Relaxed structures from a DFT study of these cases:
- Mg on Zn's site with added H near the interface of amorphous Al2O3 on amorphous InGaZn4O7
- Mg on Zn's site near the interface of amorphous Al2O3 on amorphous InGaZn4O7

They can include metastable forms and reference structures, such as a clean host or a free molecule. Learned potentials proposed many of the starting structures, and made any amorphous part.

A periodic cell (Al52Ga11HIn11MgO155Zn43, charge +1), relaxed in HSE06:
274
Lattice="11 0 0 0 11 0 0 0 25.5228" pbc="T T T"
Al 3.627 1.355 0.033
Zn 3.583 4.396 0.03
Zn 0.571 1.355 0.187
O 5.528 3.885 0.155
O 8.57 7.768 0.169
Al 10.706 4.595 0.329
Zn 2.259 6.971 0.345
Zn 10.529 7.909 0.409
Zn 5.102 8.64 0.365
Ga 6.653 0.508 0.497
In 7.589 5.836 0.648
O 7.013 9.739 0.573
O 3.21 8.841 0.767
Zn 8.625 2.317 1.401
O 3.014 5.619 1.422
O 6.028 7.208 1.418
O 3.971 1.878 1.689
O 10.44 1.575 1.825
O 6.877 1.376 2.102
O 7.781 4.003 2.053
O 10.887 4.492 2.11
O 0.876 7.614 2.095
In 7.75 8.46 2.111
In 5.732 3.217 2.257
Zn 4.475 6.538 2.375
Zn 1.377 5.715 2.566
O 8.693 6.61 2.556
Zn 2.378 8.902 2.603
Zn 10.693 10.915 2.779
Ga 3.068 0.982 3.037
O 9.535 9.369 2.963
O 1.683 10.7 3.037
Zn 0.341 2.818 3.158
O 4.896 4.9 3.318
Zn 10.494 7.695 3.527
In 8.94 4.847 3.642
O 3.806 7.922 3.631
O 6.957 9.562 3.662
O 4.403 0.027 3.845
Zn 6.314 0.646 3.842
O 2.188 2.459 3.802
O 5.537 2.555 4.361
O 1.961 5.479 4.449
Zn 5.283 8.947 4.48
In 3.452 3.883 4.619
Ga 8.649 10 4.609
O 10.216 3.432 4.686
O 10.278 0.168 4.784
Zn 5.751 5.761 4.859
O 0.951 8.414 4.865
O 9.962 6.341 5.049
Zn 2.628 7.317 5.095
Zn 1.076 10.374 5.072
O 7.577 5.048 5.279
O 7.665 0.418 5.355
O 6.347 7.388 5.644
Zn 4.246 0.505 5.718
In 0.388 4.865 5.747
O 8.936 8.649 5.837
Zn 9.403 1.539 5.934
Ga 8.136 6.875 5.944
O 4.622 4.672 6.095
O 2.39 0.234 6.211
In 6.433 3.257 6.169
O 5.009 9.743 6.238
In 10.787 7.996 6.588
O 1.779 3.597 6.696
O 3.26 7.695 6.88
Zn 6.6 10.798 6.878
O 5.365 1.469 7.026
Zn 1.479 1.677 7.009
O 8.179 2.489 7.126
Zn 5.332 8.123 7.306
O 0.546 6.197 7.439
Zn 2.819 9.591 7.417
O 10.677 1.453 7.601
O 0.815 9.388 7.643
O 8.67 6.89 7.783
Zn 4.65 5.157 7.992
O 6.224 4.069 8.178
Zn 2.304 6.822 8.287
O 6.744 9.625 8.409
Zn 9.697 2.887 8.52
Ga 1.946 3.844 8.544
Zn 4.2 1.224 8.56
Zn 0.043 10.822 8.642
O 5.542 6.771 8.688
Zn 6.975 2.399 8.769
Zn 7.268 5.646 8.849
O 2.528 2.128 8.926
Zn 10.214 5.761 8.951
O 3.817 10.328 8.963
O 3.089 5.117 9.166
In 8.272 8.491 9.176
O 8.76 4.485 9.345
O 0.352 4.016 9.404
O 9.481 10.111 9.676
O 5.67 1.435 9.915
O 8.556 2.053 10.047
O 2.435 7.704 9.953
Zn 5.692 10.312 9.97
O 10.446 7.099 10.338
O 1.108 10.991 10.307
O 7.529 7.093 10.512
Zn 5.543 7.168 10.618
Ga 8.526 0.374 10.726
In 2.773 9.639 10.69
In 2.138 1.693 11
Ga 8.413 3.677 11.076
Ga 1.096 7.254 11.095
O 4.797 8.891 11.185
O 6.591 3.886 11.344
Zn 3.439 5.094 11.291
O 7.142 10.389 11.316
Ga 5.393 2.459 11.402
Zn 0.348 4.378 11.358
Zn 10.727 9.95 11.403
O 3.694 3.165 11.553
Mg 9.001 6.925 11.782
O 3.463 0.29 11.852
O 9.557 4.921 11.86
O 1.193 8.825 12.048
O 0.671 2.628 12.138
O 1.646 5.728 12.07
H 5.083 9.042 12.091
O 9.623 0.363 12.218
O 4.896 6.084 12.177
O 9.441 8.657 12.637
Zn 6.559 5.253 12.763
O 8.443 2.652 12.889
Zn 8.027 9.878 12.982
O 5.622 1.614 13.143
Ga 10.15 1.941 13.111
Al 4.098 0.523 13.456
O 8.026 6.266 13.603
Zn 0.032 8.581 13.699
Zn 9.613 5.184 13.82
O 2.855 7.468 13.925
Al 1.833 6.013 14.012
Ga 7.103 2.415 14.111
Zn 4.293 3.253 14.067
Zn 4.668 6.847 14.062
Zn 1.532 2.647 14.158
O 2.71 4.431 14.214
O 0.103 6.648 14.194
O 3.184 1.668 14.32
O 6.189 4.064 14.345
O 6.144 8.096 14.323
O 0.185 1.173 14.36
O 10.543 3.678 14.408
O 4.198 9.972 14.354
O 7.195 10.481 14.601
Al 2.821 8.912 14.92
O 1.212 9.615 14.866
Al 7.595 7.283 15.017
Al 5.753 9.645 15.269
Al 0.326 10.987 15.564
O 7.762 1.817 15.733
O 4.376 5.77 15.865
O 1.691 5.941 15.936
O 9.106 7.774 15.859
Al 8.061 0.111 15.984
Al 0.057 6.713 16.03
O 9.673 10.391 15.954
Al 10.743 3.757 16.132
Al 2.882 4.462 16.102
Al 5.915 4.709 16.087
O 1.485 3.229 16.244
O 4.595 3.284 16.175
O 6.912 6.289 16.294
O 5.343 0.131 16.557
O 10.031 5.375 16.566
O 3.19 8.359 16.563
O 6.467 8.903 16.749
O 7.387 4.067 16.989
Al 9.739 8.956 16.991
O 0.873 0.53 17.057
Al 4.836 1.772 17.095
O 0.331 8.168 17.076
O 9.846 2.808 17.24
Al 3.551 6.534 17.393
Al 1.61 1.978 17.521
Al 7.959 2.446 17.535
Al 8.475 5.35 17.524
O 7.739 0.061 17.746
Al 1.918 8.633 17.827
O 3.281 1.514 17.915
O 3.095 4.782 17.854
Al 6.461 7.472 17.851
Al 6.093 10.258 18.009
O 6.149 2.302 18.205
O 5.065 6.513 18.387
O 7.797 6.598 18.607
O 2.464 7.202 18.625
O 9.465 9.425 18.676
O 2.227 10.031 18.811
O 1.108 2.971 18.883
O 8.785 1.904 19.126
Al 10.194 3.073 19.092
O 9.173 4.57 19.072
O 5.953 8.811 19.085
Al 3.336 0.331 19.238
O 5.09 0.125 19.338
Al 8.953 0.144 19.265
Al 2.525 4.209 19.418
Al 5.742 3.096 19.71
O 6.468 4.684 20.043
O 3.94 3.137 20.058
O 1.173 5.292 20.053
Al 5.22 5.931 20.07
O 0.745 8.411 20.116
Al 10.016 8.497 20.064
O 10.678 0.249 20.25
Al 8.219 5.61 20.157
Al 2.056 6.96 20.331
Al 1.189 10.141 20.408
O 9.373 6.981 20.476
O 3.592 5.602 20.616
Al 5.038 8.651 20.591
O 7.748 10.801 20.557
O 2.445 0.422 20.767
Al 6.104 0.36 20.889
O 10.569 3.025 20.92
O 3.31 8.35 20.978
O 5.876 2.081 21.14
O 5.862 7.163 21.183
Al 0.614 4.35 21.405
O 9.528 9.187 21.637
Al 10.755 1.426 21.659
O 5.297 9.992 21.672
Al 4.215 2.663 21.826
O 2.234 3.747 22.038
O 8.387 5.543 22.024
O 1.85 6.637 22.128
Al 9.04 7.293 22.191
Al 8.412 10.486 22.221
O 0.955 10.076 22.34
O 9.242 1.13 22.509
Al 3.307 5.347 22.499
Al 2.354 0.326 22.563
Al 2.983 8.078 22.745
O 3.952 1.164 22.752
O 4.728 4.097 22.802
O 1.073 1.622 22.921
O 10.816 4.803 22.942
O 6.841 0.338 22.975
O 7.644 7.934 23.005
Al 5.987 7.22 23.081
O 4.223 6.842 23.153
Al 8.981 4.579 23.334
O 10.45 7.493 23.267
O 7.575 3.384 23.396
Al 10.625 9.311 23.358
Al 5.068 10.577 23.386
Al 7.911 1.663 23.539
O 3.259 9.86 23.483
Al 0.835 6.356 23.641
Al 1.656 3.273 23.764
O 8.97 9.95 23.883
Al 6.055 4.219 23.989
O 2.294 5.097 24.074
O 5.769 8.876 24.086
O 6.542 5.883 24.211
O 1.946 7.876 24.207
Al 7.707 8.894 24.548
O 3.018 2.741 24.76
Al 2.127 9.58 24.999
O 5.056 0.423 25.074
O 0.401 3.173 25.086
O 9.096 4.753 25.113
O 0.307 9.544 25.067
O 8.025 1.476 25.264
O 0.364 6.159 25.411
O 2.184 0.324 25.518

A periodic cell (Al52Ga11HIn11MgO155Zn43, charge +1), relaxed in HSE06:
274
Lattice="11 0 0 0 11 0 0 0 25.5228" pbc="T T T"
Al 3.623 1.338 0.031
Zn 3.577 4.384 0.03
Zn 0.563 1.341 0.159
O 5.521 3.876 0.154
O 8.565 7.758 0.166
Al 10.694 4.588 0.321
Zn 2.264 6.952 0.321
Zn 10.526 7.904 0.402
Zn 5.1 8.634 0.356
Ga 6.648 0.496 0.492
In 7.58 5.83 0.646
O 7.006 9.727 0.561
O 3.208 8.829 0.754
Zn 8.623 2.303 1.393
O 3.004 5.611 1.415
O 6.022 7.202 1.418
O 3.972 1.846 1.692
O 10.441 1.563 1.809
O 7.778 3.992 2.043
O 6.876 1.361 2.098
O 10.873 4.479 2.107
O 0.873 7.602 2.092
In 7.752 8.456 2.099
In 5.731 3.195 2.242
Zn 4.465 6.529 2.366
Zn 1.369 5.703 2.551
O 8.682 6.602 2.562
Zn 2.372 8.892 2.575
Zn 10.696 10.903 2.756
O 9.539 9.362 2.946
Ga 3.074 0.962 3.048
O 1.685 10.684 3.033
Zn 0.342 2.795 3.144
O 4.869 4.868 3.283
Zn 10.481 7.684 3.508
In 8.95 4.822 3.619
O 3.8 7.923 3.614
O 6.966 9.594 3.624
O 2.184 2.436 3.802
O 4.399 0.014 3.882
Zn 6.31 0.659 3.858
O 5.558 2.552 4.349
O 1.958 5.46 4.438
Zn 5.301 8.953 4.418
In 3.45 3.857 4.615
Ga 8.646 10.008 4.587
O 10.217 3.405 4.677
O 10.282 0.166 4.768
Zn 5.778 5.686 4.792
O 0.922 8.403 4.863
O 9.96 6.324 5.031
Zn 2.595 7.312 5.047
Zn 1.065 10.358 5.051
O 7.594 5.003 5.271
O 7.68 0.426 5.356
O 6.347 7.343 5.514
In 0.387 4.832 5.731
Zn 4.239 0.401 5.777
O 8.905 8.643 5.807
Zn 9.412 1.53 5.933
Ga 8.128 6.855 5.881
O 4.641 4.643 6.074
O 2.367 0.17 6.239
In 6.444 3.217 6.172
O 5.152 9.707 6.221
In 10.748 7.951 6.566
O 1.778 3.562 6.683
O 3.202 7.724 6.838
Zn 6.658 10.804 6.918
O 5.361 1.449 7.023
Zn 1.485 1.642 7.031
O 8.187 2.463 7.144
Zn 5.222 8.016 7.118
O 0.546 6.158 7.418
Zn 2.679 9.563 7.499
O 10.676 1.439 7.625
O 8.701 6.888 7.721
O 0.702 9.347 7.683
Zn 4.676 5.105 7.968
O 6.243 4.031 8.194
Zn 2.289 6.791 8.249
Zn 9.692 2.876 8.538
Ga 1.953 3.83 8.528
O 5.604 6.769 8.515
Zn 4.212 1.204 8.566
O 6.903 9.861 8.578
Zn 0.011 10.819 8.689
Zn 6.978 2.338 8.779
Zn 7.304 5.629 8.808
O 2.543 2.122 8.916
O 3.809 10.312 8.918
Zn 10.257 5.729 8.959
O 3.106 5.118 9.105
In 8.347 8.502 9.072
O 0.383 4.007 9.431
O 8.782 4.488 9.355
O 9.471 10.109 9.802
O 5.668 1.403 9.948
O 2.424 7.711 9.894
Zn 5.641 10.265 10.011
O 8.543 2.058 10.076
O 10.463 7.1 10.311
O 1.159 10.971 10.286
O 7.553 7.161 10.423
Zn 5.555 7.304 10.382
In 2.847 9.616 10.701
Ga 8.638 0.423 10.841
In 2.131 1.7 10.993
Ga 8.421 3.695 11.109
Ga 1.112 7.261 11.069
Zn 3.468 5.14 11.215
O 4.824 8.905 11.225
Ga 5.384 2.525 11.371
O 6.602 3.918 11.358
Zn 0.401 4.41 11.395
O 3.696 3.21 11.519
Zn 10.806 9.974 11.451
O 7.123 10.637 11.616
Mg 8.998 6.924 11.723
O 3.468 0.318 11.826
O 9.591 4.938 11.863
O 4.95 6.18 11.929
H 6.639 0.316 12.136
O 1.715 5.769 12.06
O 1.231 8.808 12.053
O 9.806 0.44 12.223
O 0.735 2.674 12.178
O 9.454 8.65 12.629
Zn 6.459 5.321 12.779
O 8.452 2.622 12.875
O 5.711 1.531 13.045
Zn 4.751 7.883 12.972
Ga 10.2 2.013 13.171
Zn 7.899 9.542 13.189
Al 4.13 0.53 13.412
O 8.01 6.272 13.574
Zn 0.061 8.571 13.705
Zn 9.65 5.265 13.823
O 3.026 7.538 13.88
Al 2.014 6.078 14.034
Ga 7.123 2.425 14.118
Zn 4.31 3.311 14.095
O 6.369 8.348 14.103
Zn 1.601 2.672 14.164
O 2.712 4.432 14.24
O 0.219 6.658 14.226
O 3.262 1.696 14.278
O 6.173 4.056 14.321
O 4.242 9.987 14.338
O 0.245 1.236 14.417
O 10.486 3.697 14.411
O 7.226 10.656 14.627
O 1.258 9.629 14.852
Al 7.563 7.301 14.978
Al 2.873 8.915 14.958
Al 5.799 9.774 15.274
Al 0.379 10.998 15.572
O 7.802 1.899 15.768
O 9.04 7.829 15.827
Al 8.138 0.197 16.006
O 4.333 5.687 16.007
O 1.817 6.013 15.982
O 9.717 10.421 15.951
Al 10.758 3.765 16.122
Al 5.883 4.77 16.076
Al 0.187 6.709 16.056
O 4.605 3.252 16.174
Al 2.946 4.449 16.158
O 6.787 6.371 16.214
O 1.492 3.253 16.259
O 5.341 0.163 16.559
O 10.102 5.415 16.577
O 3.189 8.408 16.599
O 6.384 8.903 16.703
O 7.4 4.16 16.973
Al 9.727 8.961 16.967
O 0.901 0.547 17.073
Al 4.846 1.784 17.121
O 0.328 8.188 17.062
O 9.844 2.875 17.258
Al 3.515 6.494 17.413
Al 1.621 2.002 17.543
Al 7.96 2.541 17.541
Al 8.563 5.35 17.554
O 7.742 0.023 17.736
Al 6.421 7.455 17.794
Al 1.919 8.646 17.838
O 3.289 1.529 17.938
O 3.059 4.731 17.933
Al 6.09 10.246 17.988
O 6.173 2.343 18.21
O 5.028 6.549 18.431
O 7.788 6.594 18.549
O 2.418 7.19 18.625
O 9.481 9.433 18.662
O 2.219 10.035 18.834
O 1.093 2.946 18.927
O 8.787 1.903 19.1
Al 10.199 3.07 19.115
O 9.173 4.575 19.104
O 5.98 8.814 19.073
Al 8.948 0.143 19.248
Al 3.334 0.335 19.248
O 5.095 0.134 19.322
Al 2.513 4.189 19.492
Al 5.743 3.101 19.725
O 3.947 3.11 20.1
O 6.456 4.695 20.051
O 1.138 5.292 20.073
Al 5.192 5.931 20.079
O 0.73 8.411 20.135
Al 10.003 8.509 20.059
Al 8.18 5.628 20.151
O 10.674 0.252 20.256
Al 2.028 6.956 20.332
Al 1.181 10.145 20.416
O 9.321 7.006 20.458
O 3.572 5.576 20.633
Al 5.045 8.641 20.568
O 7.757 10.803 20.554
O 2.447 0.421 20.781
Al 6.109 0.346 20.866
O 10.537 3.023 20.947
O 3.316 8.33 20.969
O 5.904 2.07 21.146
O 5.858 7.156 21.185
Al 0.575 4.356 21.423
O 9.525 9.189 21.641
Al 10.751 1.421 21.669
O 5.297 9.985 21.654
Al 4.256 2.632 21.843
O 2.193 3.758 22.04
O 8.377 5.548 22.018
O 1.84 6.636 22.132
Al 9.028 7.297 22.183
Al 8.409 10.486 22.222
O 0.949 10.078 22.349
O 9.239 1.124 22.519
Al 3.288 5.334 22.503
Al 2.353 0.319 22.571
Al 2.983 8.066 22.736
O 3.96 1.148 22.765
O 4.716 4.079 22.814
O 1.072 1.614 22.933
O 6.839 0.324 22.98
O 10.79 4.817 22.956
O 7.636 7.93 23.004
Al 5.979 7.214 23.076
O 4.216 6.825 23.155
Al 8.96 4.585 23.333
O 10.438 7.493 23.264
O 7.563 3.381 23.394
Al 10.618 9.309 23.357
Al 5.069 10.564 23.376
Al 7.901 1.659 23.536
O 3.258 9.846 23.474
Al 0.819 6.355 23.638
Al 1.652 3.265 23.765
O 8.966 9.944 23.886
Al 6.048 4.214 23.993
O 2.286 5.091 24.082
O 5.759 8.866 24.077
O 6.537 5.876 24.21
O 1.937 7.87 24.201
Al 7.703 8.887 24.542
O 3.011 2.729 24.766
Al 2.122 9.568 24.987
O 5.052 0.406 25.073
O 0.393 3.167 25.082
O 9.082 4.747 25.114
O 0.301 9.539 25.068
O 8.016 1.471 25.259
O 0.354 6.154 25.411
O 2.179 0.311 25.505
